Relaxed structures from a DFT study of the reaction Sn (adatom) + In (top layer) → Sn (top layer) + In (adatom) (an adatom's exchange into the top layer) on clean InAs(110)

They can include metastable forms and reference structures, such as a clean host or a free molecule. Learned potentials proposed many of the starting structures, and made any amorphous part.

A slab (As30H12In30Sn), relaxed in r2SCAN+rVV10 with the first 24 atoms held:
73
Lattice="12.9031 0 0 0 12.1652 0 0 0 25" pbc="T T F"
H 0 1.01 6
H 4.301 1.01 6
H 8.602 1.01 6
H 0 7.093 6
H 4.301 7.093 6
H 8.602 7.093 6
H 2.151 3.679 6.18
H 6.452 3.679 6.18
H 10.753 3.679 6.18
H 2.151 9.761 6.18
H 6.452 9.761 6.18
H 10.753 9.761 6.18
In 0 0 7.429
In 4.301 0 7.429
In 8.602 0 7.429
As 2.151 4.562 7.429
As 6.452 4.562 7.429
As 10.753 4.562 7.429
In 0 6.083 7.429
In 4.301 6.083 7.429
In 8.602 6.083 7.429
As 2.151 10.645 7.429
As 6.452 10.645 7.429
As 10.753 10.645 7.429
In 2.148 2.96 9.544
In 6.454 2.96 9.544
In 10.752 2.964 9.534
In 2.162 9.009 9.514
In 6.441 9.009 9.514
In 10.753 9.019 9.527
As 4.301 1.444 9.591
As 8.609 1.438 9.596
As 12.896 1.438 9.596
As 0.003 7.502 9.608
As 8.599 7.502 9.608
As 4.301 7.469 9.661
As 10.752 4.437 11.724
In 8.61 5.971 11.731
In 12.895 5.971 11.731
As 10.753 10.467 11.735
As 2.131 10.556 11.652
As 6.471 10.556 11.652
In 4.301 12.054 11.683
In 8.644 12.051 11.696
In 12.861 12.052 11.696
As 2.134 4.423 11.752
As 6.468 4.423 11.752
In 4.301 5.918 11.814
As 4.301 1.435 13.818
As 8.615 1.413 13.837
As 12.891 1.414 13.837
In 2.153 9.053 13.813
In 6.449 9.053 13.813
In 10.753 2.957 13.95
As 0.024 7.485 13.895
As 8.578 7.485 13.896
In 2.143 2.949 13.974
In 6.459 2.948 13.973
As 4.301 7.519 13.982
In 10.753 8.982 13.971
In 4.299 11.638 15.498
In 8.675 11.581 15.51
In 12.83 11.582 15.51
In 0.038 5.486 15.595
In 8.566 5.485 15.595
In 4.304 5.521 16.2
As 2.162 10.312 16.187
As 6.438 10.313 16.186
As 2.092 4.078 16.326
As 6.514 4.075 16.326
As 10.754 4.239 16.268
As 10.753 10.255 16.308
Sn 4.304 8.304 16.756

A slab (As30H12In30Sn), relaxed in r2SCAN+rVV10 with the first 24 atoms held:
73
Lattice="12.9031 0 0 0 12.1652 0 0 0 25" pbc="T T F"
H 0 1.01 6
H 4.301 1.01 6
H 8.602 1.01 6
H 0 7.093 6
H 4.301 7.093 6
H 8.602 7.093 6
H 2.151 3.679 6.18
H 6.452 3.679 6.18
H 10.753 3.679 6.18
H 2.151 9.761 6.18
H 6.452 9.761 6.18
H 10.753 9.761 6.18
In 0 0 7.429
In 4.301 0 7.429
In 8.602 0 7.429
As 2.151 4.562 7.429
As 6.452 4.562 7.429
As 10.753 4.562 7.429
In 0 6.083 7.429
In 4.301 6.083 7.429
In 8.602 6.083 7.429
As 2.151 10.645 7.429
As 6.452 10.645 7.429
As 10.753 10.645 7.429
In 2.15 2.962 9.539
In 6.452 2.952 9.532
In 10.753 2.952 9.532
In 2.151 9.027 9.534
In 6.455 9.019 9.527
In 10.749 9.019 9.527
As 0.006 1.438 9.598
As 4.295 1.438 9.597
As 8.602 1.429 9.605
As 0 7.5 9.613
As 4.301 7.5 9.613
As 8.602 7.49 9.623
As 2.15 4.434 11.741
As 6.445 4.421 11.729
As 10.76 4.421 11.729
In 8.602 5.93 11.745
In 0 5.966 11.737
In 4.301 5.966 11.737
As 2.151 10.506 11.724
As 6.423 10.538 11.691
As 10.781 10.537 11.692
In 8.602 12.023 11.697
In 0.025 12.068 11.71
In 4.276 12.069 11.709
As 8.601 7.617 13.764
As -0.001 1.432 13.867
As 4.303 1.433 13.866
As 8.602 1.353 13.873
In 6.498 2.912 13.921
In 10.707 2.911 13.921
As 4.309 7.514 13.884
As 12.895 7.514 13.884
In 6.436 9.096 13.919
In 10.768 9.094 13.921
In 2.151 2.96 13.965
In 2.151 9.039 13.956
In 0.013 5.577 15.643
In 4.291 5.577 15.643
In 0.007 11.621 15.559
In 4.295 11.622 15.558
In 8.602 11.565 15.596
In 8.598 6.37 16.015
As 6.566 4.374 16.072
As 10.635 4.383 16.063
As 2.151 4.231 16.315
As 2.151 10.324 16.282
As 6.429 10.304 16.287
As 10.775 10.304 16.287
Sn 8.606 4.431 18.004

A slab (As30H12In30Sn), relaxed in r2SCAN+rVV10 with the first 24 atoms held:
73
Lattice="12.9031 0 0 0 12.1652 0 0 0 25" pbc="T T F"
H 0 1.01 6
H 4.301 1.01 6
H 8.602 1.01 6
H 0 7.093 6
H 4.301 7.093 6
H 8.602 7.093 6
H 2.151 3.679 6.18
H 6.452 3.679 6.18
H 10.753 3.679 6.18
H 2.151 9.761 6.18
H 6.452 9.761 6.18
H 10.753 9.761 6.18
In 0 0 7.429
In 4.301 0 7.429
In 8.602 0 7.429
As 2.151 4.562 7.429
As 6.452 4.562 7.429
As 10.753 4.562 7.429
In 0 6.083 7.429
In 4.301 6.083 7.429
In 8.602 6.083 7.429
As 2.151 10.645 7.429
As 6.452 10.645 7.429
As 10.753 10.645 7.429
In 2.153 2.938 9.524
In 10.748 2.949 9.538
In 6.458 2.953 9.541
In 2.153 9.018 9.513
In 6.456 9.036 9.54
In 10.746 9.034 9.539
As 4.31 1.43 9.606
As 8.601 1.428 9.603
As 12.899 1.43 9.606
As 4.31 7.506 9.606
As 8.601 7.494 9.621
As 12.896 7.509 9.603
As 2.15 4.437 11.694
In 4.33 5.928 11.699
In 8.605 5.929 11.729
In 12.872 5.928 11.692
As 6.471 10.544 11.723
As 10.738 10.542 11.725
As 2.152 10.58 11.65
In 4.326 12.084 11.74
In 12.88 12.084 11.739
As 6.46 4.384 11.762
As 10.747 4.381 11.76
In 8.606 12.108 11.755
In 2.148 8.966 13.719
As 4.316 7.472 13.804
As 12.887 7.469 13.799
As 0.035 1.424 13.93
As 4.266 1.425 13.928
As 8.603 1.483 13.927
As 8.602 7.494 13.856
In 6.445 9.013 13.9
In 10.759 9.009 13.901
In 2.15 3.061 13.954
In 6.41 3.004 14.069
In 10.794 3.003 14.069
In 4.381 11.535 15.534
In 12.83 11.534 15.539
In 8.604 11.605 15.535
In 8.606 5.58 15.632
In 4.316 5.834 15.892
In 12.897 5.845 15.897
As 2.154 10.203 16.106
As 2.151 4.314 16.248
As 6.495 10.241 16.27
As 10.712 10.244 16.269
As 6.429 4.345 16.363
As 10.784 4.349 16.362
Sn 2.155 7.477 17.154

A slab (As30H12In30Sn), relaxed in r2SCAN+rVV10 with the first 24 atoms held:
73
Lattice="12.9031 0 0 0 12.1652 0 0 0 25" pbc="T T F"
H 0 1.01 6
H 4.301 1.01 6
H 8.602 1.01 6
H 0 7.093 6
H 4.301 7.093 6
H 8.602 7.093 6
H 2.151 3.679 6.18
H 6.452 3.679 6.18
H 10.753 3.679 6.18
H 2.151 9.761 6.18
H 6.452 9.761 6.18
H 10.753 9.761 6.18
In 0 0 7.429
In 4.301 0 7.429
In 8.602 0 7.429
As 2.151 4.562 7.429
As 6.452 4.562 7.429
As 10.753 4.562 7.429
In 0 6.083 7.429
In 4.301 6.083 7.429
In 8.602 6.083 7.429
As 2.151 10.645 7.429
As 6.452 10.645 7.429
As 10.753 10.645 7.429
In 2.166 2.945 9.53
In 10.738 2.945 9.531
In 6.451 2.958 9.544
In 2.15 9.024 9.527
In 6.451 9.042 9.543
In 10.753 9.024 9.527
As 0 1.443 9.591
As 4.31 1.42 9.611
As 8.593 1.42 9.611
As 0 7.503 9.605
As 4.308 7.508 9.613
As 8.595 7.508 9.612
As 2.173 4.426 11.714
As 10.73 4.426 11.713
In 0 5.912 11.684
In 4.313 5.969 11.733
In 8.59 5.969 11.732
As 2.149 10.527 11.708
As 6.452 10.528 11.742
As 10.755 10.528 11.707
In 0 12.062 11.69
In 4.298 12.065 11.742
In 8.606 12.065 11.741
As 6.452 4.412 11.755
As 0 1.497 13.807
As 0 7.405 13.822
As 4.251 1.441 13.901
As 8.652 1.44 13.901
As 4.289 7.508 13.886
As 8.614 7.508 13.885
In 2.094 8.989 13.875
In 6.452 9.015 13.938
In 10.809 8.99 13.874
In 6.452 2.92 13.985
In 2.117 3.063 14.002
In 10.786 3.064 14.002
In 0 11.703 15.476
In 4.276 5.529 15.602
In 8.629 5.529 15.601
In 4.331 11.594 15.552
In 8.573 11.594 15.553
Sn 0 6.154 16.194
As 2.096 10.329 16.196
As 10.808 10.329 16.196
As 6.453 4.247 16.283
As 2.046 4.37 16.287
As 10.859 4.369 16.283
As 6.452 10.274 16.296
In 12.901 8.806 17.955
